Relaxed crystal structures

Na4Ba3As4 (Immm), relaxed in r2SCAN+rVV10:
{"group": "Immm", "cell": {"a": 4.912, "b": 7.613, "c": 16.196}, "sites": [["Na", "8l", 0, 0.2997, 0.3244], ["Ba", "2a", 0, 0, 0], ["Ba", "4j", 0.5, 0, 0.3727], ["As", "4h", 0, 0.1647, 0.5], ["As", "4i", 0, 0, 0.2086]]}

Na15Ba12WAs16 (P1), relaxed in r2SCAN+rVV10:
{"group": "P1", "cell": {"a": 9.448, "b": 16.785, "c": 9.458, "alpha": 81.82, "beta": 60.46, "gamma": 98.21}, "sites": [["W", "1a", 0.3191, 0.3199, 0.0003], ["Na", "1a", 0.9261, 0.1699, 0.2825], ["Na", "1a", 0.002, 0.3277, 0.6761], ["Na", "1a", 0.2419, 0.1738, 0.5443], ["Na", "1a", 0.5682, 0.8247, 0.2464], ["Na", "1a", 0.1823, 0.6756, 0.5078], ["Na", "1a", 0.254, 0.8233, 0.9295], ["Na", "1a", 0.4927, 0.6748, 0.82], ["Na", "1a", 0.8076, 0.3271, 0.4795], ["Na", "1a", 0.424, 0.1704, 0.7465], ["Na", "1a", 0.5246, 0.3304, 0.1849], ["Na", "1a", 0.7507, 0.1726, 0.0824], ["Na", "1a", 0.0596, 0.8235, 0.7346], ["Na", "1a", 0.687, 0.6779, 0.0117], ["Na", "1a", 0.7619, 0.8232, 0.4423], ["Na", "1a", 0.9887, 0.6784, 0.3121], ["Ba", "1a", -0.0077, -0.0141, 0.0064], ["Ba", "1a", 0.4393, 0.3846, 0.5658], ["Ba", "1a", 0.7596, 0.1032, 0.7265], ["Ba", "1a", 0.2562, 0.5087, 0.2586], ["Ba", "1a", 0.6721, 0.8764, 0.8266], ["Ba", "1a", 0.0657, 0.6263, 0.9319], ["Ba", "1a", 0.4935, -0.0064, 0.5025], ["Ba", "1a", 0.9522, 0.3872, 0.055], ["Ba", "1a", 0.3222, 0.1079, 0.1734], ["Ba", "1a", 0.7675, 0.5083, 0.7445], ["Ba", "1a", 0.2061, 0.8793, 0.2926], ["Ba", "1a", 0.5571, 0.6259, 0.4436], ["As", "1a", 0.0735, 0.0014, 0.5827], ["As", "1a", 0.9186, -0.0006, 0.4263], ["As", "1a", 0.1418, 0.2368, 0.9198], ["As", "1a", 0.1633, 0.2924, 0.3099], ["As", "1a", 0.365, 0.4667, 0.8987], ["As", "1a", 0.1426, 0.4955, 0.6475], ["As", "1a", 0.3565, 0.7164, 0.141], ["As", "1a", 0.3888, 0.777, 0.6122], ["As", "1a", 0.62, 0.0033, 0.1103], ["As", "1a", 0.3795, -0.0011, 0.8854], ["As", "1a", 0.6079, 0.2226, 0.3886], ["As", "1a", 0.5994, 0.2881, 0.8645], ["As", "1a", 0.8305, 0.5035, 0.3293], ["As", "1a", 0.674, 0.5035, 0.1731], ["As", "1a", 0.8543, 0.7144, 0.6438], ["As", "1a", 0.888, 0.7796, 0.1102]]}

Na15Ba12MoAs16 (Cm), relaxed in r2SCAN+rVV10:
{"group": "Cm", "cell": {"a": 15.728, "b": 9.646, "c": 17.91, "beta": 116.04}, "sites": [["Na", "2a", 0, 0, 0], ["Na", "2a", 0.0288, 0, 0.6527], ["Na", "2a", 0.1973, 0, 0.0019], ["Na", "2a", 0.3173, 0, 0.6562], ["Na", "2a", 0.4944, 0, 0.0025], ["Na", "2a", 0.6869, 0, 0.9961], ["Na", "2a", 0.8322, 0, 0.6561], ["Na", "4b", 0.0001, 0.2509, 0.4993], ["Na", "4b", 0.0198, 0.2499, 0.1502], ["Na", "4b", 0.1972, 0.2511, 0.5048], ["Na", "4b", 0.323, 0.2513, 0.1502], ["Ba", "2a", 0.0093, 0, 0.3228], ["Ba", "2a", 0.1963, 0, 0.1978], ["Ba", "2a", 0.3154, 0, 0.4443], ["Ba", "2a", 0.5075, 0, 0.3209], ["Ba", "2a", 0.6956, 0, 0.1971], ["Ba", "2a", 0.8305, 0, 0.4459], ["Ba", "4b", 0.0051, 0.244, 0.8318], ["Ba", "4b", 0.1978, 0.2573, 0.7096], ["Ba", "4b", 0.3189, 0.258, 0.9502], ["Mo", "2a", 0.5123, 0, 0.6499], ["As", "2a", 0.1146, 0, 0.5363], ["As", "2a", 0.1765, 0, 0.8283], ["As", "2a", 0.3369, 0, 0.8291], ["As", "2a", 0.4027, 0, 0.1151], ["As", "2a", 0.6071, 0, 0.5574], ["As", "2a", 0.6178, 0, 0.7985], ["As", "2a", 0.8607, 0, 0.8252], ["As", "2a", 0.8999, 0, 0.1096], ["As", "4b", 0.1169, 0.2512, 0.0401], ["As", "4b", 0.1765, 0.2552, 0.3283], ["As", "4b", 0.3439, 0.2498, 0.3259], ["As", "4b", 0.4161, 0.2272, 0.6164]]}

Na15Ba12MoAs16 (P1), relaxed in r2SCANh:
{"group": "P1", "cell": {"a": 9.505, "b": 16.888, "c": 9.506, "alpha": 81.74, "beta": 60.32, "gamma": 98.06}, "sites": [["Mo", "1a", 0.322, 0.322, 0.0006], ["Na", "1a", 0.933, 0.1719, 0.2796], ["Na", "1a", 0.0058, 0.3274, 0.6816], ["Na", "1a", 0.2438, 0.1729, 0.5446], ["Na", "1a", 0.5677, 0.8242, 0.2485], ["Na", "1a", 0.1818, 0.6756, 0.5084], ["Na", "1a", 0.2528, 0.8227, 0.9302], ["Na", "1a", 0.4935, 0.6775, 0.8194], ["Na", "1a", 0.8085, 0.326, 0.4851], ["Na", "1a", 0.4198, 0.1711, 0.7511], ["Na", "1a", 0.5262, 0.3296, 0.1883], ["Na", "1a", 0.7517, 0.1711, 0.0874], ["Na", "1a", 0.0584, 0.8222, 0.7356], ["Na", "1a", 0.6879, 0.6787, 0.0123], ["Na", "1a", 0.7611, 0.8219, 0.4444], ["Na", "1a", 0.9889, 0.6783, 0.3129], ["Ba", "1a", -0.0097, -0.0169, 0.0078], ["Ba", "1a", 0.4408, 0.3836, 0.5636], ["Ba", "1a", 0.7574, 0.1019, 0.7275], ["Ba", "1a", 0.2583, 0.5082, 0.2594], ["Ba", "1a", 0.6707, 0.8768, 0.8286], ["Ba", "1a", 0.0656, 0.6254, 0.9329], ["Ba", "1a", 0.4938, -0.007, 0.5036], ["Ba", "1a", 0.9473, 0.3861, 0.0609], ["Ba", "1a", 0.3219, 0.1061, 0.1727], ["Ba", "1a", 0.7661, 0.5078, 0.7473], ["Ba", "1a", 0.2051, 0.8788, 0.294], ["Ba", "1a", 0.5564, 0.6256, 0.4447], ["As", "1a", 0.072, 0.0007, 0.5822], ["As", "1a", 0.9185, -0.0013, 0.4275], ["As", "1a", 0.1423, 0.2425, 0.9154], ["As", "1a", 0.1684, 0.2921, 0.3112], ["As", "1a", 0.3585, 0.4656, 0.8963], ["As", "1a", 0.1418, 0.496, 0.6478], ["As", "1a", 0.357, 0.7159, 0.1417], ["As", "1a", 0.3877, 0.7764, 0.6134], ["As", "1a", 0.6202, 0.003, 0.1116], ["As", "1a", 0.377, -0.0016, 0.886], ["As", "1a", 0.6102, 0.2229, 0.3921], ["As", "1a", 0.5983, 0.2859, 0.8713], ["As", "1a", 0.8295, 0.5036, 0.3304], ["As", "1a", 0.6752, 0.5037, 0.1753], ["As", "1a", 0.8532, 0.7132, 0.6455], ["As", "1a", 0.8875, 0.7789, 0.1115]]}

Na15Ba12RhAs16 (P1), relaxed in r2SCAN+rVV10:
{"group": "P1", "cell": {"a": 9.03, "b": 16.835, "c": 9.032, "alpha": 80.36, "beta": 65.56, "gamma": 98.56}, "sites": [["Rh", "1a", 0.2964, 0.333, 0.0139], ["Na", "1a", 0.9348, 0.1743, 0.2565], ["Na", "1a", 0.0109, 0.3281, 0.6843], ["Na", "1a", 0.2364, 0.179, 0.5582], ["Na", "1a", 0.5621, 0.8244, 0.2382], ["Na", "1a", 0.1879, 0.6739, 0.5155], ["Na", "1a", 0.2622, 0.8236, 0.9376], ["Na", "1a", 0.4878, 0.6718, 0.8173], ["Na", "1a", 0.8109, 0.3255, 0.4846], ["Na", "1a", 0.4326, 0.1733, 0.7596], ["Na", "1a", 0.5159, 0.3289, 0.1847], ["Na", "1a", 0.7375, 0.1798, 0.0544], ["Na", "1a", 0.0626, 0.8245, 0.7377], ["Na", "1a", 0.6906, 0.676, 0.0157], ["Na", "1a", 0.7613, 0.8239, 0.4386], ["Na", "1a", 0.9891, 0.6752, 0.315], ["Ba", "1a", -0.0024, 0.0004, -0.0031], ["Ba", "1a", 0.4419, 0.3709, 0.5844], ["Ba", "1a", 0.8012, 0.125, 0.6774], ["Ba", "1a", 0.2562, 0.4999, 0.2515], ["Ba", "1a", 0.6854, 0.8718, 0.8128], ["Ba", "1a", 0.0644, 0.6247, 0.9409], ["Ba", "1a", 0.4957, -0.0009, 0.4954], ["Ba", "1a", 0.9437, 0.3727, 0.0661], ["Ba", "1a", 0.3123, 0.132, 0.1746], ["Ba", "1a", 0.743, 0.4977, 0.7631], ["Ba", "1a", 0.1857, 0.8735, 0.3123], ["Ba", "1a", 0.5649, 0.6249, 0.4417], ["As", "1a", 0.0807, 0.0028, 0.5809], ["As", "1a", 0.9157, 0.0004, 0.4139], ["As", "1a", 0.1212, 0.2209, 0.8994], ["As", "1a", 0.1485, 0.2928, 0.3319], ["As", "1a", 0.3315, 0.485, 0.8539], ["As", "1a", 0.1719, 0.4993, 0.6727], ["As", "1a", 0.356, 0.7088, 0.1467], ["As", "1a", 0.3956, 0.7895, 0.6063], ["As", "1a", 0.5846, 0.0023, 0.0769], ["As", "1a", 0.4147, -0.0006, 0.9148], ["As", "1a", 0.6045, 0.208, 0.3948], ["As", "1a", 0.6224, 0.2928, 0.8542], ["As", "1a", 0.8371, 0.5005, 0.3379], ["As", "1a", 0.6702, 0.5008, 0.1749], ["As", "1a", 0.8546, 0.7085, 0.6481], ["As", "1a", 0.8972, 0.7929, 0.1046]]}

Na15Ba12HfAs16 (P1), relaxed in r2SCAN+rVV10:
{"group": "P1", "cell": {"a": 9.309, "b": 16.84, "c": 9.307, "alpha": 81.81, "beta": 62.07, "gamma": 98.68}, "sites": [["Hf", "1a", 0.3199, 0.322, -0.0036], ["Na", "1a", 0.9319, 0.1724, 0.2636], ["Na", "1a", 0.0042, 0.3301, 0.673], ["Na", "1a", 0.2386, 0.178, 0.5606], ["Na", "1a", 0.5655, 0.8245, 0.2403], ["Na", "1a", 0.1818, 0.6755, 0.5055], ["Na", "1a", 0.2592, 0.8242, 0.9314], ["Na", "1a", 0.4924, 0.6718, 0.8197], ["Na", "1a", 0.8071, 0.328, 0.4775], ["Na", "1a", 0.4299, 0.1725, 0.7549], ["Na", "1a", 0.5258, 0.3288, 0.1939], ["Na", "1a", 0.7467, 0.1774, 0.0647], ["Na", "1a", 0.0621, 0.8241, 0.7368], ["Na", "1a", 0.6908, 0.6782, 0.0121], ["Na", "1a", 0.7599, 0.824, 0.4379], ["Na", "1a", 0.9868, 0.6772, 0.3091], ["Ba", "1a", -0.0031, -0.0078, 0.002], ["Ba", "1a", 0.4348, 0.3877, 0.5606], ["Ba", "1a", 0.7906, 0.1166, 0.6918], ["Ba", "1a", 0.254, 0.5096, 0.2537], ["Ba", "1a", 0.6797, 0.8726, 0.8172], ["Ba", "1a", 0.0732, 0.6251, 0.9269], ["Ba", "1a", 0.4976, -0.0037, 0.5], ["Ba", "1a", 0.9506, 0.3882, 0.0455], ["Ba", "1a", 0.3191, 0.1136, 0.1903], ["Ba", "1a", 0.7647, 0.5096, 0.7428], ["Ba", "1a", 0.1906, 0.8731, 0.3061], ["Ba", "1a", 0.5528, 0.6248, 0.4482], ["As", "1a", 0.0767, 0.002, 0.5847], ["As", "1a", 0.9191, 0, 0.4195], ["As", "1a", 0.1317, 0.234, 0.8986], ["As", "1a", 0.1572, 0.2887, 0.3259], ["As", "1a", 0.3627, 0.4765, 0.8842], ["As", "1a", 0.1414, 0.4996, 0.6405], ["As", "1a", 0.3576, 0.7166, 0.1383], ["As", "1a", 0.3917, 0.7825, 0.608], ["As", "1a", 0.6028, 0.0021, 0.0885], ["As", "1a", 0.403, -0.0003, 0.9042], ["As", "1a", 0.6061, 0.2128, 0.3929], ["As", "1a", 0.6156, 0.2873, 0.8662], ["As", "1a", 0.8324, 0.5037, 0.3276], ["As", "1a", 0.6743, 0.5043, 0.1689], ["As", "1a", 0.8554, 0.7162, 0.6409], ["As", "1a", 0.8939, 0.7871, 0.1061]]}

Na15Ba12PtAs16 (Cm), relaxed in r2SCAN+rVV10:
{"group": "Cm", "cell": {"a": 15.329, "b": 9.704, "c": 17.722, "beta": 114.05}, "sites": [["Na", "2a", 0, 0, 0], ["Na", "2a", 0.0161, 0, 0.653], ["Na", "2a", 0.1981, 0, 0.9989], ["Na", "2a", 0.4986, 0, 0.0027], ["Na", "2a", 0.5318, 0, 0.6536], ["Na", "2a", 0.6974, 0, 0.9997], ["Na", "2a", 0.8167, 0, 0.6501], ["Na", "4b", 0.0185, 0.2495, 0.1483], ["Na", "4b", 0.1819, 0.2451, 0.4947], ["Na", "4b", 0.3186, 0.2496, 0.1491], ["Na", "4b", 0.4877, 0.2431, 0.5034], ["Ba", "2a", 0.1932, 0, 0.199], ["Ba", "2a", 0.3105, 0, 0.4617], ["Ba", "2a", 0.5009, 0, 0.3243], ["Ba", "2a", 0.6923, 0, 0.1978], ["Ba", "2a", 0.8116, 0, 0.4492], ["Ba", "2a", 0.9996, 0, 0.3229], ["Ba", "4b", 0.0146, 0.2591, 0.8243], ["Ba", "4b", 0.2091, 0.234, 0.6919], ["Ba", "4b", 0.3247, 0.254, 0.9514], ["Pt", "2a", 0.3681, 0, 0.6928], ["As", "2a", 0.0925, 0, 0.5284], ["As", "2a", 0.183, 0, 0.823], ["As", "2a", 0.3501, 0, 0.8252], ["As", "2a", 0.4024, 0, 0.1155], ["As", "2a", 0.614, 0, 0.5326], ["As", "2a", 0.6854, 0, 0.8223], ["As", "2a", 0.8496, 0, 0.8254], ["As", "2a", 0.9017, 0, 0.1142], ["As", "4b", 0.1145, 0.2507, 0.0339], ["As", "4b", 0.1697, 0.2493, 0.3238], ["As", "4b", 0.3349, 0.248, 0.3269], ["As", "4b", 0.3892, 0.2282, 0.6189]]}

Na15Ba12PdAs16 (Cm), relaxed in r2SCAN+rVV10:
{"group": "Cm", "cell": {"a": 15.285, "b": 9.727, "c": 17.728, "beta": 114.17}, "sites": [["Na", "2a", 0, 0, 0], ["Na", "2a", 0.0171, 0, 0.652], ["Na", "2a", 0.1985, 0, 0.9991], ["Na", "2a", 0.4986, 0, 0.0015], ["Na", "2a", 0.5305, 0, 0.6531], ["Na", "2a", 0.6983, 0, 0.9998], ["Na", "2a", 0.8177, 0, 0.6498], ["Na", "4b", 0.0195, 0.2496, 0.1484], ["Na", "4b", 0.1852, 0.2466, 0.4957], ["Na", "4b", 0.3195, 0.2497, 0.149], ["Na", "4b", 0.4896, 0.2452, 0.5032], ["Ba", "2a", 0.0017, 0, 0.3235], ["Ba", "2a", 0.1941, 0, 0.1991], ["Ba", "2a", 0.3126, 0, 0.4614], ["Ba", "2a", 0.5022, 0, 0.3245], ["Ba", "2a", 0.6932, 0, 0.1978], ["Ba", "2a", 0.8133, 0, 0.4498], ["Ba", "4b", 0.0142, 0.2582, 0.8239], ["Ba", "4b", 0.2086, 0.2354, 0.6926], ["Ba", "4b", 0.325, 0.2527, 0.951], ["Pd", "2a", 0.3644, 0, 0.686], ["As", "2a", 0.0989, 0, 0.53], ["As", "2a", 0.183, 0, 0.8234], ["As", "2a", 0.3491, 0, 0.8235], ["As", "2a", 0.4034, 0, 0.1156], ["As", "2a", 0.6138, 0, 0.5327], ["As", "2a", 0.6847, 0, 0.8226], ["As", "2a", 0.849, 0, 0.8251], ["As", "2a", 0.9029, 0, 0.1147], ["As", "4b", 0.1149, 0.2506, 0.0336], ["As", "4b", 0.1712, 0.2494, 0.324], ["As", "4b", 0.3365, 0.2484, 0.3267], ["As", "4b", 0.3919, 0.2342, 0.6185]]}

Na15Ba12AgAs16 (Cm), relaxed in r2SCAN+rVV10:
{"group": "Cm", "cell": {"a": 15.183, "b": 9.796, "c": 17.791, "beta": 114.84}, "sites": [["Na", "2a", 0, 0, 0], ["Na", "2a", 0.0228, 0, 0.6512], ["Na", "2a", 0.1995, 0, 0.9995], ["Na", "2a", 0.4992, 0, 0.9995], ["Na", "2a", 0.5249, 0, 0.6513], ["Na", "2a", 0.7003, 0, 0.0006], ["Na", "2a", 0.8221, 0, 0.6499], ["Na", "4b", 0.0231, 0.2501, 0.1486], ["Na", "4b", 0.1969, 0.2482, 0.5], ["Na", "4b", 0.323, 0.2499, 0.1491], ["Na", "4b", 0.4979, 0.2501, 0.502], ["Ba", "2a", 0.0097, 0, 0.3252], ["Ba", "2a", 0.1974, 0, 0.1983], ["Ba", "2a", 0.3231, 0, 0.4569], ["Ba", "2a", 0.5084, 0, 0.3246], ["Ba", "2a", 0.6969, 0, 0.1973], ["Ba", "2a", 0.8181, 0, 0.4513], ["Ba", "4b", 0.0116, 0.2557, 0.823], ["Ba", "4b", 0.2031, 0.2461, 0.696], ["Ba", "4b", 0.3252, 0.2509, 0.9508], ["Ag", "2a", 0.3306, 0, 0.6536], ["As", "2a", 0.1215, 0, 0.5389], ["As", "2a", 0.1813, 0, 0.8242], ["As", "2a", 0.345, 0, 0.8202], ["As", "2a", 0.4067, 0, 0.1156], ["As", "2a", 0.6154, 0, 0.5327], ["As", "2a", 0.6812, 0, 0.8248], ["As", "2a", 0.8463, 0, 0.825], ["As", "2a", 0.9074, 0, 0.1168], ["As", "4b", 0.1161, 0.2502, 0.0329], ["As", "4b", 0.1771, 0.2496, 0.3248], ["As", "4b", 0.3429, 0.2509, 0.3261], ["As", "4b", 0.402, 0.2455, 0.6163]]}

Na15Ba12RhAs16 (Cm), relaxed in r2SCANh:
{"group": "Cm", "cell": {"a": 15.498, "b": 9.735, "c": 17.756, "beta": 113.95}, "sites": [["Na", "2a", 0, 0, 0], ["Na", "2a", 0.0144, 0, 0.6529], ["Na", "2a", 0.1991, 0, 0.0034], ["Na", "2a", 0.3162, 0, 0.6529], ["Na", "2a", 0.4818, 0, 0.9983], ["Na", "2a", 0.5157, 0, 0.6508], ["Na", "2a", 0.8158, 0, 0.6538], ["Na", "4b", 0.0285, 0.2579, 0.148], ["Na", "4b", 0.1968, 0.2505, 0.5053], ["Na", "4b", 0.3354, 0.2565, 0.1582], ["Na", "4b", 0.4976, 0.2506, 0.5058], ["Ba", "2a", 0.0176, 0, 0.3307], ["Ba", "2a", 0.2055, 0, 0.2045], ["Ba", "2a", 0.3236, 0, 0.4557], ["Ba", "2a", 0.515, 0, 0.329], ["Ba", "2a", 0.7082, 0, 0.1955], ["Ba", "2a", 0.8227, 0, 0.4547], ["Ba", "4b", 0.1896, 0.2463, 0.7041], ["Ba", "4b", 0.3059, 0.2673, 0.9608], ["Ba", "4b", 0.4966, 0.2422, 0.8272], ["Rh", "2a", 0.6448, 0, 0.962], ["As", "2a", 0.1135, 0, 0.539], ["As", "2a", 0.1642, 0, 0.8279], ["As", "2a", 0.3269, 0, 0.8306], ["As", "2a", 0.4014, 0, 0.1207], ["As", "2a", 0.6123, 0, 0.5376], ["As", "2a", 0.663, 0, 0.8317], ["As", "2a", 0.8299, 0, 0.8301], ["As", "2a", 0.9277, 0, 0.1263], ["As", "4b", 0.1275, 0.2757, 0.0317], ["As", "4b", 0.1823, 0.2522, 0.3259], ["As", "4b", 0.3457, 0.2505, 0.3293], ["As", "4b", 0.4, 0.2492, 0.6188]]}
